Relaxed surfaces of GdCuO3 (R-3c)

Miller indices refer to the conventional cell with roughly a = 5.5 Å, c = 12.7 Å. A slab's termination, or an adsorbate's site, needn't be the most stable one. Unless it was free, the lattice is the bulk crystal's, which may come from another functional.

A (10-14) slab (8 Cu, 8 Gd and 24 O atoms), relaxed in r2SCAN+rVV10+U with the first 16 atoms held:
40
Lattice="5.4331 0 0 0 7.5549 0 0 0 25.4408" pbc="T T F"
O 0.441 1.629 11.408
Gd 2.717 1.633 11.417
Cu 0 3.518 11.412
Gd 2.717 5.411 11.417
O 4.992 5.407 11.408
Cu 0 7.296 11.412
O 1.58 3.769 12.508
O 3.853 7.546 12.508
O 4.294 3.134 12.933
O 1.139 6.912 12.933
Gd 0 1.504 14.039
O 2.275 1.499 14.03
Cu 2.717 3.389 14.033
Gd 0 5.281 14.039
O 3.158 5.277 14.03
Cu 2.717 7.166 14.033
O 4.465 3.592 7.855
O 0.967 7.369 7.855
Cu 2.835 3.685 8.714
Cu 2.598 7.462 8.713
Gd 0.064 1.848 8.885
O 2.365 1.783 8.873
O 3.068 5.56 8.873
Gd 5.368 5.625 8.885
O 4.221 0.127 9.738
O 1.212 3.905 9.737
O 3.892 3.269 10.407
O 1.541 7.046 10.408
O 1.173 3.637 15.038
O 4.26 7.414 15.038
O 3.93 3.001 15.707
O 1.503 6.778 15.707
O 0.354 1.347 16.577
Gd 2.654 1.28 16.561
Gd 2.78 5.058 16.561
O 5.08 5.124 16.578
Cu 0.12 3.222 16.735
Cu 5.313 7 16.735
O 1.752 3.317 17.592
O 3.681 7.095 17.593

A (11-20) slab (8 Cu, 8 Gd and 24 O atoms), relaxed in r2SCAN+rVV10+U with the first 16 atoms held:
40
Lattice="5.2497 0 0 -0.3732 7.5457 0 0 0 25.8073" pbc="T T F"
O 2.342 5.659 11.104
Cu 2.625 0 11.545
Gd -0.088 1.891 11.545
Cu 2.438 3.773 11.545
Gd -0.274 5.663 11.545
O 2.529 1.886 11.986
O 0.896 4.077 12.682
O 3.791 7.237 12.684
O 3.521 4.077 13.125
O 1.166 7.237 13.123
O 5.154 1.886 13.821
Cu 0 0 14.262
Gd 2.537 1.891 14.262
Cu -0.186 3.773 14.262
Gd 2.351 5.663 14.262
O 4.967 5.659 14.703
O 1.725 0.029 7.867
O 3.379 4.008 7.86
O 5.005 1.948 8.164
Gd 2.64 1.966 8.667
Cu 4.99 3.783 8.745
Cu 0.13 0.143 8.782
Gd 2.311 5.748 8.875
O -0.161 5.666 9.13
O 3.778 0.289 9.808
O 1.299 3.448 9.8
O 3.999 3.545 10.549
O 1.048 0.193 10.556
O 1.391 3.58 15.247
O 3.69 0.224 15.26
O 1.14 0.325 16.005
O 3.913 3.487 16.001
O 2.233 5.649 16.678
Gd -0.243 5.58 16.932
Cu 2.315 3.644 17.029
Gd 5.06 1.821 17.143
Cu 2.332 7.544 17.056
O 2.678 1.836 17.637
O 0.717 3.756 17.944
O 3.939 7.323 17.945

A (11-29) slab (18 Cu, 18 Gd and 54 O atoms), relaxed in r2SCAN+rVV10+U with the first 37 atoms held:
90
Lattice="9.3056 0 0 1.586 9.2757 0 0 0 27.021" pbc="T T F"
O 4.57 1.218 11.43
O 5.49 6.61 11.429
O 9.479 1.56 11.531
Cu 3.698 7.323 11.642
O 5.639 3.808 11.749
O 1.908 8.038 11.85
O 1.245 4.153 11.851
Gd 6.815 8.382 11.96
Cu 8.351 0.163 12.266
Gd 2.162 1.222 12.583
O 7.076 1.565 12.676
O 7.742 5.45 12.677
O 3.345 5.791 12.777
Cu 5.284 2.279 12.889
O 8.811 8.039 12.996
O 3.494 2.994 13.097
O 4.417 8.384 13.098
Gd 8.401 3.337 13.207
Cu 2.217 4.394 13.512
Gd 5.334 5.453 13.83
O 9.328 0.405 13.923
O 10.248 5.796 13.922
O 4.931 0.747 14.024
Cu 8.456 6.51 14.136
O 1.092 2.994 14.243
O 6.004 3.34 14.344
O 6.666 7.225 14.343
Gd 2.267 7.568 14.453
Cu 5.39 8.625 14.759
Gd 6.92 0.408 15.077
O 2.528 0.752 15.169
O 3.194 4.636 15.17
O 8.103 4.978 15.271
Cu 0.737 1.465 15.382
O 4.264 7.225 15.489
O 8.252 2.18 15.59
O 9.176 7.571 15.591
O 7.279 7.14 7.797
O 3.152 7.873 8.167
O 9.923 7.842 8.336
Gd 8.141 5.283 8.535
Cu 1.982 6.657 8.838
O 8.803 2.234 8.915
Gd 5.188 7.14 9
Cu 8.212 8.276 8.954
O 4.689 2.513 9.198
O 6.027 4.943 9.249
O 10.202 5.27 9.367
Gd 0.388 0.218 9.465
O 6.537 8.878 9.519
Cu 3.683 1.04 9.749
O 3.294 6.106 9.999
Gd 6.692 2.195 10.142
O 2.239 2.234 10.156
O 7.447 0.03 10.329
Cu 9.824 3.12 10.321
O 7.911 6.641 10.392
O 4.081 8.925 10.512
O 8.115 3.911 10.691
Gd 3.646 3.982 10.675
Cu 6.764 5.231 11.039
Gd 9.817 6.233 11.522
Gd 3.808 2.574 15.759
Cu 6.972 3.59 15.943
Gd 0.831 4.653 16.398
O 5.626 4.959 16.433
O 5.863 2.26 16.633
O 1.956 9.195 16.638
O 1.471 2.491 16.727
O 2.09 6.536 16.705
O 6.406 8.872 16.651
Cu 3.859 5.783 16.763
Gd 6.941 6.677 17.107
Cu 10.092 7.774 17.27
Gd 4.094 8.98 17.534
O 7.902 3.801 17.588
O 8.881 9.241 17.577
O 3.481 4.05 17.844
O 9.106 6.305 17.898
Cu 5.63 0.696 18.006
O 3.842 1.53 18.098
Gd 8.785 1.713 18.121
O 4.772 6.918 18.052
Cu 2.395 2.671 18.643
Gd 5.634 3.729 18.553
O 0.81 3.702 18.884
O 1.448 1.123 19.075
Cu 8.663 4.88 19.056
O 6.531 1.774 19.189
O 6.934 5.461 19.208

A (11-29) slab (18 Cu, 18 Gd and 54 O atoms), relaxed in r2SCAN+rVV10+U with the first 37 atoms held:
90
Lattice="9.3056 0 0 1.586 9.2757 0 0 0 27.022" pbc="T T F"
O 2.317 2.379 11.43
O 2.984 6.263 11.431
O 7.893 6.605 11.532
Cu 9.832 3.092 11.643
O 4.053 8.852 11.75
O 8.041 3.807 11.851
O 8.965 9.198 11.852
Gd 3.643 4.151 11.961
Cu 6.765 5.208 12.267
Gd 9.881 6.266 12.584
O 4.57 1.218 12.678
O 5.49 6.61 12.677
O 9.479 1.56 12.778
Cu 3.698 7.323 12.89
O 5.639 3.808 12.997
O 1.245 4.153 13.099
O 1.908 8.038 13.098
Gd 6.815 8.382 13.208
Cu 8.351 0.163 13.513
Gd 2.162 1.222 13.831
O 7.076 1.565 13.923
O 7.742 5.45 13.924
O 3.345 5.791 14.025
Cu 5.284 2.279 14.137
O 8.811 8.039 14.244
O 3.494 2.994 14.344
O 4.417 8.384 14.345
Gd 8.401 3.337 14.454
Cu 2.217 4.394 14.76
Gd 5.334 5.453 15.078
O 9.328 0.405 15.171
O 10.248 5.796 15.17
O 4.931 0.747 15.272
Cu 8.456 6.51 15.383
O 1.092 2.994 15.49
O 6.004 3.34 15.592
O 6.666 7.225 15.591
O 4.101 2.863 7.818
O 9.303 3.676 8.181
O 6.278 7.791 8.232
O 6.77 3.673 8.329
Gd 4.915 0.924 8.511
O 7.607 7.42 8.672
Cu 8.099 2.465 8.819
Cu 5.042 4.036 8.941
Gd 2.024 2.919 8.997
O 2.971 7.54 9.135
O 2.752 0.696 9.3
O 6.997 1.103 9.339
O 3.361 4.685 9.51
Gd 8.163 5.253 9.496
Cu 2.011 6.079 9.673
O 9.394 1.903 10.026
Gd 4.959 7.238 10.125
O 9.956 7.276 10.164
O 5.897 5.13 10.288
Cu 8.284 8.282 10.282
O 4.705 2.429 10.4
O 0.906 4.726 10.503
O 6.516 8.926 10.664
Gd 2.058 9.047 10.656
Cu 3.586 0.998 11.038
Gd 6.626 2.01 11.488
Gd 2.365 7.604 15.538
Cu 5.403 8.605 15.99
Gd 6.945 0.518 16.244
O 2.471 0.656 16.425
O 8.051 4.92 16.537
O 4.28 7.193 16.632
Cu 0.704 1.461 16.698
O 8.282 2.299 16.747
O 3.104 4.561 16.692
O 8.91 7.701 16.993
Gd 3.745 2.391 17.097
Cu 6.916 3.498 17.274
Gd 0.865 4.479 17.527
O 5.599 4.892 17.529
O 1.962 8.628 17.684
O 6.356 8.74 17.794
O 5.975 1.993 17.881
Gd 7.013 6.583 18.048
O 1.531 2.491 18.054
Cu 3.963 5.591 18.082
Cu 10.198 7.249 18.233
Gd 4.031 8.602 18.578
O 2.278 6.076 18.709
O 9.037 6.016 18.913
Cu 5.203 0.775 19.1
O 3.472 1.222 19.224
O 4.934 6.677 19.237

A (21-37) slab (18 Cu, 18 Gd and 54 O atoms, net moment 4 μB), relaxed in r2SCAN+rVV10+U with the first 35 atoms held:
90
Lattice="9.3056 0 0 1.7966 9.1306 0 0 0 27.0003" pbc="T T F"
O 7.274 0.331 11.489
O 9.522 2.028 11.608
O 8.556 5.081 11.592
Cu 5.284 8.123 11.602
O 1.503 6.781 11.711
Gd 5.123 1.853 11.923
O 6.412 6.6 12.018
Cu 6.765 4.706 12.235
O 7.12 2.81 12.446
Gd 8.401 7.566 12.556
O 2.726 2.627 12.756
Cu 8.246 1.289 12.868
O 4.974 4.325 12.875
O 4.009 7.378 12.858
O 6.261 9.078 12.978
Gd 9.881 4.149 13.189
O 1.864 8.897 13.285
Cu 2.217 7.002 13.501
O 2.573 5.107 13.712
Gd 2.057 0.732 13.823
O 7.484 4.924 14.022
O 6.97 0.544 14.125
Cu 3.698 3.585 14.135
O 9.733 6.622 14.141
O 9.223 2.244 14.244
Gd 5.334 6.446 14.456
O 4.826 2.063 14.551
Cu 5.179 0.168 14.768
O 7.331 7.403 14.979
Gd 6.815 3.029 15.089
O 2.937 7.221 15.289
O 2.423 2.841 15.391
Cu 8.456 5.882 15.401
O 5.185 8.918 15.408
O 4.675 4.54 15.511
O 3.854 2.652 7.801
Cu 0.234 0.928 7.869
O 5.428 7.546 7.906
O 3.185 8.657 8.248
Cu 3.723 6.915 8.367
Gd 2.037 4.158 8.453
Gd 3.3 0.68 8.816
O 9.009 4.668 8.848
O 4.092 5.06 8.805
O 1.238 2.115 8.936
O 8.19 0.751 9.05
Cu 5.038 3.468 8.981
O 1.974 6.45 9.013
Gd 6.599 6.511 9.495
Cu 6.491 0.116 9.576
O 6.006 1.974 9.551
O 8.654 7.364 9.985
Gd 8.118 2.981 10.061
O 6.167 4.39 10.214
Cu 9.784 5.813 10.241
O 4.387 7.127 10.332
O 6.555 8.86 10.253
O 3.641 2.729 10.376
Gd 2.021 8.601 10.531
O 1.638 4.255 10.761
Cu 1.948 2.352 10.998
O 2.277 0.468 11.092
Gd 3.591 5.32 11.362
Gd 10.162 8.68 15.668
O 9.646 4.437 15.858
Cu 0.672 2.523 15.984
O 1.036 0.594 16.176
O 8.27 2.028 16.567
Gd 2.437 5.377 16.663
O 9.289 6.902 16.678
Cu 3.948 8.203 16.742
O 5.733 0.494 16.819
O 7.196 5.124 16.787
Gd 3.754 1.993 17.038
O 5.094 6.618 17.016
O 5.915 2.911 17.393
Cu 5.46 4.741 17.412
Gd 7.138 7.5 17.535
O 1.36 2.809 17.766
O 2.433 7.631 17.918
Cu 6.911 1.434 18
O 3.83 4.184 17.964
O 2.895 0.231 18.155
Gd 8.777 4.261 18.217
O 9.664 8.981 18.182
Gd 0.622 0.814 18.512
Cu 10.048 7.11 18.621
O 1.314 5.399 18.662
O 8.366 6.491 19.11
O 8.107 2.266 19.15

A (12-32) slab (12 Cu, 12 Gd and 36 O atoms), relaxed in r2SCAN+rVV10+U with the first 22 atoms held:
60
Lattice="7.5549 0 0 -3.3885 8.3208 0 0 0 25.6507" pbc="T T F"
Gd 2.022 4.246 11.114
Gd 5.8 4.246 11.114
O 3.783 8.284 11.388
O 1.888 1.632 11.55
O 3.653 5.663 11.829
Cu 0 1.773 11.968
Cu 3.778 1.773 11.968
O 0.51 6.209 12.107
O 5.666 1.92 12.384
O 0.38 3.587 12.544
Gd -1.626 7.611 12.825
Gd 2.152 7.611 12.825
O 3.523 3.328 13.1
O -1.759 4.997 13.262
O 3.394 0.707 13.541
Cu 0.13 5.138 13.679
Cu 3.907 5.138 13.679
O 0.25 1.253 13.819
O 2.018 5.285 14.095
O 4.287 6.951 14.256
Gd 1.893 2.655 14.537
Gd 5.67 2.655 14.537
O 5.988 3.795 7.593
Gd -1.511 6.12 8.091
O 4.224 1.679 8.197
O 0.132 7.527 8.485
Cu -0.042 3.384 8.554
O -2.978 7.886 8.607
Cu 4.489 3.365 8.695
O 1.642 3.108 8.993
Gd 5.77 0.392 9.175
O 4.571 5.105 9.297
Gd 2.292 0.982 9.393
O -0.101 5.004 9.644
O 2.24 6.503 9.888
O -0.741 2.312 10.031
Cu 4.103 6.744 10.278
Cu 0.366 6.762 10.272
O 3.888 3.002 10.44
O -1.55 6.907 10.637
O 4.17 0.242 10.871
O -0.262 6.671 14.777
O 5.461 0.012 15.008
O 0.024 3.905 15.204
Cu 3.543 0.151 15.377
Cu 7.36 0.168 15.37
O 4.656 4.604 15.618
O 1.668 0.408 15.759
O 4.01 1.909 16.002
Gd 1.619 5.93 16.254
O -0.66 1.806 16.357
Gd -1.86 6.519 16.474
O 2.268 3.802 16.646
Cu -0.578 3.548 16.95
O 3.495 7.347 17.039
Cu 3.952 3.535 17.09
O 0.389 7.711 17.165
O -0.309 5.234 17.447
Gd 5.417 0.793 17.561
O 5.476 3.123 18.051

A (11-26) slab (14 Cu, 14 Gd and 42 O atoms, net moment 2 μB), relaxed in r2SCAN+rVV10+U with the first 27 atoms held:
70
Lattice="7.5549 0 0 3.6478 8.5609 0 0 0 27.4524" pbc="T T F"
Gd 2.403 4.545 11.721
Gd 6.181 4.545 11.721
O 4.68 0.41 11.984
O 4.046 3.129 12.411
O 9.963 6.714 12.41
Cu 4.296 7.133 12.548
Cu 8.073 7.133 12.548
O 8.458 2.579 12.681
O 6.185 7.553 12.68
O 7.823 5.293 13.107
Gd 2.533 1.156 13.385
Gd 6.311 1.156 13.385
O 4.68 5.582 13.648
O 6.315 3.325 14.074
O 4.046 8.301 14.075
Cu 4.426 3.744 14.212
Cu 8.203 3.744 14.212
O 2.537 4.165 14.344
O 8.458 7.751 14.345
O 4.175 1.904 14.771
Gd 6.311 6.328 15.049
Gd 10.088 6.328 15.049
O 1.032 2.194 15.311
O 7.953 4.912 15.739
O 6.315 8.497 15.737
Cu 0.778 0.355 15.875
Cu 4.555 0.355 15.875
O 7.942 3.957 7.686
Gd 1.991 2.897 8.647
Gd 6.204 2.793 8.69
O 4.22 7.151 8.747
O 7.924 1.339 9.013
Cu 7.909 5.375 9.008
O 4.828 0.866 9.132
Cu 4.167 5.356 9.08
O 6.036 5.05 9.227
O 9.871 5.495 9.336
O 4.035 3.493 9.414
Gd 9.856 7.816 9.985
Gd 5.834 7.799 10.144
O 8.311 3.711 10.376
O 7.776 6.622 10.513
O 2.467 1.493 10.685
Cu 4.343 1.892 10.79
Cu 8.107 1.895 10.907
O 6.202 2.376 11.002
O 4.548 5.966 11.112
O 0.256 0.081 11.413
O 6.434 0.798 16.042
O 4.736 4.388 16.001
O 4.247 7.071 16.389
Gd 2.723 3.124 16.76
Gd 6.382 3.032 16.867
O 8.54 7.342 17.029
O 4.224 1.453 17.313
O 2.609 5.362 17.316
Cu 8.305 5.518 17.556
O 6.442 5.882 17.572
O 1.081 0.938 17.681
Cu 4.518 5.594 17.723
O 8.303 3.703 18.028
Gd 6.472 8.131 18.334
Gd 10.276 8.202 18.311
O 4.586 3.641 18.394
O 6.529 1.859 18.948
O 4.478 7.021 19.038
Cu 8.466 2.178 19.141
Cu 4.611 1.94 19.221
O 2.688 1.818 19.504
O 4.699 0.099 19.576

A (22-43) slab (16 Cu, 16 Gd and 48 O atoms), relaxed in r2SCAN+rVV10+U with the first 31 atoms held:
80
Lattice="8.9843 0 0 -1.6428 9.2658 0 0 0 25.9498" pbc="T T F"
Cu 5.699 8.975 11.037
O 4.851 7.233 11.133
Gd 7.239 6.062 11.362
O 3.426 1.791 11.57
O 2.739 5.672 11.568
Cu -0.218 3.147 11.683
O 5.806 0.62 11.794
O 5.117 4.501 11.797
Gd 1.322 0.234 12.008
O 2.05 8.329 12.232
Cu 1.207 6.585 12.329
O 0.358 4.843 12.425
Gd 2.747 3.673 12.655
O 7.231 3.283 12.861
O 6.275 8.668 12.863
Cu 4.274 0.758 12.976
O 0.625 2.111 13.089
O -0.329 7.497 13.087
Gd 4.172 7.111 13.301
O 6.542 5.94 13.525
Cu 5.699 4.196 13.622
O 4.851 2.454 13.718
Gd 7.239 1.283 13.947
O 2.739 0.893 14.153
O 1.783 6.278 14.155
Cu 7.124 7.634 14.268
O 4.163 5.107 14.38
O 3.475 8.988 14.382
Gd -0.321 4.722 14.594
O 2.05 3.55 14.817
Cu 1.207 1.807 14.915
O -1.431 8.976 7.81
O 0.251 3.897 7.958
O -0.906 6.434 8.025
Cu 5.658 1.459 8.152
Cu 7.579 4.63 8.431
Gd 5.95 7.453 8.403
O 6.889 2.787 8.454
O 4.05 0.895 8.669
Gd -0.05 1.76 8.83
O 3.441 6.531 8.907
Cu -0.262 8.02 8.904
O 6.529 0.052 9.15
Gd 1.629 5.032 9.315
O 6.056 5.441 9.307
O 3.777 3.727 9.556
Cu 2.883 2.035 9.659
O 1.837 0.394 9.756
O 0.769 6.996 10.125
Gd 2.792 8.389 10.082
Cu 4.313 5.49 10.311
O 7.157 8.034 10.337
O 7.845 4.123 10.428
O 1.389 3.022 10.456
Gd 5.939 2.735 10.71
O 8.174 1.452 10.925
O 0.317 0.071 15.003
O 5.515 7.764 15.484
Gd 1.256 8.194 15.547
O -0.312 2.725 15.565
Cu 2.63 5.26 15.608
O 7.664 6.433 15.616
O 6.094 3.729 15.784
Gd 4.078 2.272 15.885
O 6.636 1.099 16.245
Cu 4.087 8.687 16.292
O 3.269 6.976 16.417
O 0.856 5.381 16.557
Gd 5.38 5.746 16.632
O 1.883 1.468 16.698
O 4.224 0.229 16.864
Cu 7.158 2.791 17.023
O 3.44 4.184 17.031
Gd 7.111 9.156 17.166
Cu -0.676 6.212 17.442
O 0.006 7.896 17.397
Gd 1.002 3.347 17.505
O 7.759 4.428 17.817
O 6.704 6.978 18.022
O 8.339 1.911 18.154

A (13-41) slab (16 Cu, 16 Gd and 48 O atoms), relaxed in r2SCAN+rVV10+U with the first 30 atoms held:
80
Lattice="8.9843 0 0 -1.2066 9.2271 0 0 0 26.0955" pbc="T T F"
Cu 1.642 3.414 11.259
Gd 7.662 4.47 11.584
O 2.442 8.673 11.69
O 6.246 6.702 11.81
O 8.408 0.131 11.898
O 2.224 1.684 11.915
Cu 4.71 5.521 11.908
O 3.178 4.335 12.004
O 6.983 2.367 12.128
Gd 1.745 6.576 12.233
Cu 7.777 7.628 12.557
Gd 4.813 8.683 12.882
O 0.8 3.66 12.988
O 4.603 1.689 13.108
Cu 3.067 0.507 13.206
O 5.558 4.345 13.197
O -0.625 5.897 13.213
O 0.329 8.549 13.302
O 4.134 6.581 13.426
Gd 0.102 1.563 13.531
Cu 6.135 2.614 13.855
Gd 3.17 3.67 14.18
O 6.934 7.874 14.286
O 1.754 5.902 14.406
O 6.716 0.884 14.511
Cu 0.218 4.721 14.504
O 2.709 8.558 14.495
O 7.67 3.536 14.601
O 2.491 1.567 14.724
Gd 6.237 5.777 14.829
O 4.889 2.847 7.63
O 1 5.477 7.808
O 1.527 1.702 8.086
Cu 3.193 2.349 8.097
O 5.227 5.608 8.056
Gd 6.017 0.852 8.217
O 4.255 7.965 8.374
Gd 0.292 3.547 8.622
Cu 6.039 4.111 8.565
Gd 3.081 5.864 8.62
O 7.081 2.652 9.048
O 8.107 0.119 9.055
O 1.595 7.696 9.096
O 7.645 5.309 9.213
Cu 0.206 6.467 9.169
O 3.889 0.973 9.315
O 2.675 3.626 9.412
Gd 6.16 7.142 9.583
Gd 1.458 0.334 10.03
Cu 3.213 8.447 9.988
O 5.534 4.425 10.539
O 5.949 0.329 10.624
Cu 7.615 1.296 10.604
O 0.178 2.433 10.563
O 3.763 6.672 10.643
O -0.473 7.449 10.575
O 0.854 5.039 10.682
Gd 4.524 2.469 11.046
Cu 3.274 6.87 15.166
O 5.016 2.744 15.53
Gd 0.383 8.237 15.671
O 0.148 0.979 15.794
O 1.15 3.557 15.809
O 3.883 5.18 15.794
O -0.329 5.928 15.885
O 4.889 7.746 15.861
Cu 6.4 8.974 15.927
Gd 4.791 0.459 16.3
Cu 1.999 2.055 16.538
Gd 7.854 2.85 16.77
O 2.237 7.277 16.76
O 6.337 4.662 16.934
Cu 4.648 3.901 17.013
O 2.689 0.538 17.132
O 7.467 7.756 17.103
O 6.774 0.966 17.242
Gd 1.661 5.169 17.253
Cu 7.641 5.985 17.511
O 3.024 3.283 17.64
O -0.266 4.547 18.162

A (13-41) slab (16 Cu, 16 Gd and 48 O atoms), relaxed in r2SCAN+rVV10+U with the first 31 atoms held:
80
Lattice="8.9843 0 0 -1.2066 9.2271 0 0 0 26.2028" pbc="T T F"
Cu 7.777 7.628 11.153
Gd 4.813 8.683 11.479
O 0.8 3.66 11.584
O 4.603 1.689 11.705
Cu 3.067 0.507 11.802
O 5.558 4.345 11.793
O -0.625 5.897 11.81
O 0.329 8.549 11.899
O 4.134 6.581 12.022
Gd 0.102 1.563 12.128
Cu 6.135 2.614 12.451
Gd 3.17 3.67 12.777
O 6.934 7.874 12.882
O 1.754 5.902 13.003
O 6.716 0.884 13.108
Cu 0.218 4.721 13.1
O 2.709 8.558 13.091
O 7.67 3.536 13.197
O 2.491 1.567 13.321
Gd 6.237 5.777 13.426
Cu 3.285 6.828 13.749
Gd 0.321 7.884 14.075
O 5.292 2.86 14.18
O 0.111 0.889 14.301
O 1.066 3.545 14.389
O 3.867 5.097 14.406
Cu 6.353 8.935 14.398
O 4.821 7.749 14.495
O -0.358 5.781 14.619
Gd 4.595 0.763 14.724
Cu 1.642 1.814 15.047
O 8.483 0.359 7.809
O 3.555 0.986 8.187
Gd 6.306 7.771 8.567
Cu 3.259 8.663 8.669
Gd 1.517 0.37 8.911
O 0.272 2.533 8.859
O 5.73 4.451 9.019
O 4.169 7.062 9.025
O 6.166 0.472 9.135
Cu 7.735 1.481 9.097
O 0.902 5.011 9.251
O -0.367 7.377 9.381
Gd 4.726 2.469 9.565
Cu 1.633 3.424 9.764
Gd 7.767 4.552 10.087
O 3.213 4.25 10.444
Cu 4.757 5.524 10.352
O 2.473 8.579 10.379
O 6.259 6.696 10.511
O 8.256 0.014 10.572
O 2.081 1.724 10.574
O 7.099 2.444 10.582
Gd 1.659 6.481 10.766
Gd 7.625 2.93 15.405
O 2.376 0.158 15.554
O 6.243 5.177 15.694
O 2.413 7.02 15.747
O 7.335 7.772 15.663
O 6.84 0.797 15.754
O 3.169 2.731 15.791
Cu 4.705 3.948 15.784
Gd 1.735 4.849 16.299
Cu 7.842 6.053 16.401
O 0.526 1.936 16.583
Gd 4.716 6.993 16.615
O -0.505 4.369 16.981
O 3.413 9.197 17.003
Cu 1.742 8.167 17.082
O 5.491 2.514 17.166
O 3.885 4.977 17.169
O 0.267 6.974 17.337
Gd -1.108 9.057 17.466
Cu 6.251 0.831 17.64
Gd 3.305 2.077 17.888
O 5.765 8.36 18.048
Cu 0.036 2.925 18.156
O 2.238 0.129 18.304
O 1.737 3.586 18.303
O 7.766 1.589 18.449

A (02-27) slab (16 Cu, 16 Gd and 48 O atoms), relaxed in r2SCAN+rVV10+U with the first 30 atoms held:
80
Lattice="5.4331 0 0 2.7165 13.8351 0 0 0 26.5991" pbc="T T F"
O 3.158 4.553 11.269
Gd 5.433 4.559 11.276
O 6.57 11.169 11.5
Cu 5.433 12.736 11.628
O 1.578 0.465 11.751
Gd 2.717 7.085 11.991
O 4.992 7.078 11.985
O 7.013 13.694 12.216
Cu 5.433 1.426 12.344
O 1.139 2.99 12.467
O 3.158 9.603 12.701
Gd 5.433 9.61 12.707
O 3.853 2.384 12.932
Cu 2.717 3.951 13.06
O 1.578 5.516 13.183
Gd 2.717 12.135 13.423
O 4.992 12.129 13.416
O 4.296 4.909 13.648
Cu 5.433 6.476 13.776
O 6.572 8.041 13.898
O 0.441 0.819 14.132
Gd 2.717 0.826 14.139
O 3.853 7.435 14.363
Cu 2.717 9.002 14.491
O 7.011 10.566 14.614
O 2.275 3.344 14.848
Gd 5.433 3.351 14.855
O 4.296 9.96 15.079
Cu 5.433 11.527 15.207
O 6.572 13.092 15.33
O 2.291 6.15 7.623
Gd 5.566 5.879 8.033
O 4.268 12.495 8.162
Cu 2.643 0.097 8.315
O 5.678 8.201 8.264
O 3.736 1.551 8.412
Gd 2.522 8.253 8.661
O 1.167 1.206 8.79
Cu 5.332 2.585 8.757
O 4.336 4.214 8.882
O 2.243 10.533 8.946
Gd 5.427 10.85 9.227
O 1.353 3.782 9.308
Cu 2.718 5.164 9.352
O 3.852 6.7 9.676
O 6.119 13.005 9.734
Gd 2.849 13.383 9.859
O 6.602 6.213 10.057
Cu 5.378 7.723 10.215
O 4.25 9.244 10.333
Gd 2.632 2.235 10.466
O 4.947 2.077 10.631
O 6.979 8.653 10.781
Cu 2.688 10.218 10.876
O 3.87 11.745 11.028
O 5.83 5.862 15.494
Gd 2.687 5.765 15.713
O 3.867 12.491 15.814
Cu 5.415 0.182 15.928
O 4.218 1.739 16.012
O 2.286 8.525 16.227
Gd 5.419 8.137 16.267
O 1.498 1.223 16.463
Cu 2.639 2.754 16.775
O 4.003 4.136 16.848
O 6.108 11.161 17.019
Gd 2.916 10.767 17.098
O 1.025 3.767 17.244
O 3.999 6.665 17.404
Cu 5.359 5.316 17.517
Gd 5.437 13.421 17.589
O 1.355 6.651 17.658
O 7.755 13.651 17.824
O 4.202 9.086 18.043
Gd 5.183 2.065 18.085
Cu 2.735 7.867 18.13
O 3.021 1.801 18.477
Cu 5.562 10.305 18.622
O 7.105 9.33 18.721
O 4.401 11.686 18.727

A (11-26) slab (14 Cu, 14 Gd and 42 O atoms, net moment 2 μB), relaxed in r2SCAN+rVV10+U with the first 26 atoms held:
70
Lattice="7.5549 0 0 3.6478 8.5609 0 0 0 27.0265" pbc="T T F"
O 2.148 3.147 11.706
O 7.434 8.124 11.708
Cu 4.037 3.566 11.844
Cu 7.814 3.566 11.844
O 5.926 3.987 11.976
O 4.291 7.573 11.978
O 7.564 1.727 12.404
Gd 5.922 6.151 12.681
Gd 9.699 6.151 12.681
O 4.421 2.016 12.944
O 3.786 4.735 13.371
O 9.703 8.319 13.37
Cu 0.389 0.177 13.508
Cu 4.166 0.177 13.508
O 2.278 0.598 13.64
O 8.198 4.184 13.642
O 7.564 6.899 14.068
Gd 2.274 2.762 14.345
Gd 6.051 2.762 14.345
O 4.421 7.188 14.608
O 7.693 1.346 15.035
O 6.055 4.931 15.034
Cu 4.166 5.349 15.172
Cu 7.944 5.349 15.172
O 4.55 0.796 15.305
O 9.833 5.77 15.304
O 5.939 1.496 7.992
O 3.979 3.628 8.034
Gd 9.479 7.716 8.154
Cu 3.978 1.847 8.413
Cu 7.716 1.815 8.547
O 8.127 5.896 8.528
O 3.515 6.197 8.461
O 2.048 2.075 8.785
O 3.974 0.097 9.134
Gd 2.081 4.366 9.323
Gd 5.595 4.419 9.392
O 0.212 0.238 9.637
O 7.456 3.15 9.878
O 5.824 6.511 10.206
Cu 3.939 6.942 10.182
Cu 7.669 6.915 10.159
O 4.421 2.497 10.342
O 9.575 7.299 10.432
O 3.676 5.13 10.779
Gd 2.141 0.933 10.877
Gd 5.841 0.94 11.141
O 8.046 5.402 11.311
O 3.956 3.491 15.667
Gd 6.117 8.016 15.881
Gd 9.884 8.014 16.122
O 8.292 3.808 16.229
O 2.4 1.646 16.577
O 7.551 6.422 16.67
Cu 4.301 1.994 16.848
Cu 8.033 1.981 16.845
O 6.15 2.373 16.812
O 4.496 5.642 17.171
O 0.572 0.132 17.387
Gd 6.352 4.443 17.642
Gd 2.354 4.528 17.688
O 4.348 0.249 17.858
O 9.904 6.83 18.168
Cu 4.249 7.071 18.437
O 3.853 2.98 18.493
Cu 7.978 7.043 18.509
O 8.458 2.743 18.574
Gd 2.46 1.191 18.855
O 6.064 7.406 18.931
O 7.993 5.277 18.956
